Relaxed structures: P63/mmc Sc2O2S(0001) on P42/mnm SnO2(110)

4 cells of Sc2O2S(0001) on 2 of SnO2(110), with [1-100] along [001]; the film is strained by +4.9% and −4.7% in the plane and +0.1% along its normal. The learned potential PET-MAD placed the film on the substrate, for up to three pairs of terminations. DFT then relaxed up to 6 Å on each side of the interface, with the rest of the substrate held and the rest of the film rigid, and the same atoms of each slab alone.

The strained slab of P63/mmc Sc2O2S(0001) alone (24 O, 12 S and 24 Sc atoms), relaxed in r2SCAN+rVV10:
60
Lattice="6.4097 0 0 0 6.7203 0 0 0 30.24" pbc="T T F"
O 4.487 0.832 6.502
O 1.283 2.512 6.503
O 4.486 4.191 6.503
O 1.284 5.872 6.502
Sc 0.216 0.832 7.079
Sc 3.419 2.513 7.078
Sc 0.217 4.192 7.08
Sc 3.421 5.872 7.078
S 2.365 0.828 8.865
S 5.572 2.509 8.864
S 2.366 4.19 8.865
S 5.571 5.869 8.864
Sc 0.187 0.831 10.661
Sc 3.391 2.51 10.661
Sc 0.184 4.191 10.661
Sc 3.389 5.871 10.661
O 4.51 0.829 11.176
O 1.306 2.51 11.177
O 4.51 4.19 11.176
O 1.305 5.87 11.176
O 0.12 0.83 12.799
O 3.324 2.51 12.799
O 0.12 4.191 12.799
O 3.324 5.871 12.799
Sc 4.444 0.83 13.321
Sc 1.24 2.51 13.321
Sc 4.444 4.19 13.321
Sc 1.24 5.87 13.321
S 2.27 0.829 15.122
S 5.475 2.509 15.122
S 2.27 4.189 15.122
S 5.475 5.869 15.122
Sc 4.445 0.83 16.923
Sc 1.24 2.51 16.923
Sc 4.445 4.19 16.923
Sc 1.24 5.87 16.923
O 0.121 0.829 17.445
O 3.326 2.509 17.445
O 0.121 4.189 17.445
O 3.326 5.87 17.445
O 4.51 0.829 19.066
O 1.305 2.509 19.066
O 4.51 4.189 19.066
O 1.305 5.869 19.066
Sc 0.186 0.831 19.581
Sc 3.391 2.511 19.581
Sc 0.186 4.191 19.581
Sc 3.391 5.871 19.581
S 2.361 0.829 21.377
S 5.566 2.509 21.377
S 2.361 4.189 21.377
S 5.566 5.869 21.377
Sc 0.203 0.833 23.163
Sc 3.408 2.513 23.163
Sc 0.203 4.193 23.163
Sc 3.408 5.873 23.163
O 4.478 0.831 23.739
O 1.273 2.511 23.739
O 4.478 4.191 23.739
O 1.273 5.871 23.739
